Relaxed structures: Im-3m Li(100) on I41md TaAs(001)

1 cell of Li(100) on 1 of TaAs(001), with [010] along [010]; the film is strained by −1.1% and −1.1% in the plane and +2.0% along its normal. The learned potential PET-MAD placed the film on the substrate, for up to three pairs of terminations. DFT then relaxed up to 6 Å on each side of the interface, with the rest of the substrate held and the rest of the film rigid, and the same atoms of each slab alone.

The interface (As4Li7Ta4), relaxed in r2SCAN+rVV10:
15
Lattice="3.4374 0 0 0 3.4374 0 0 0 34.56" pbc="T T F"
As 0.003 1.709 6.551
Ta 1.725 3.426 7.509
As 0.004 3.435 9.513
Ta 1.722 1.717 10.496
As 1.721 3.436 12.446
Ta 0.003 1.717 13.415
As 1.721 1.719 15.387
Ta 0.002 0.001 16.233
Li 1.72 1.721 17.892
Li 0 0.004 19.222
Li 1.717 1.727 21.088
Li 3.436 0.009 22.797
Li 1.717 1.732 24.515
Li 3.437 0.02 26.235
Li 1.718 1.742 28.119

The strained slab of Im-3m Li(100) alone (Li7), relaxed in r2SCAN+rVV10:
7
Lattice="3.4374 0 0 0 3.4374 0 0 0 24" pbc="T T F"
Li 1.722 1.742 6.688
Li 0.002 0.018 8.566
Li 1.717 1.735 10.282
Li 3.437 0.007 11.99
Li 1.717 1.73 13.708
Li 0 0.018 15.429
Li 1.719 1.739 17.312
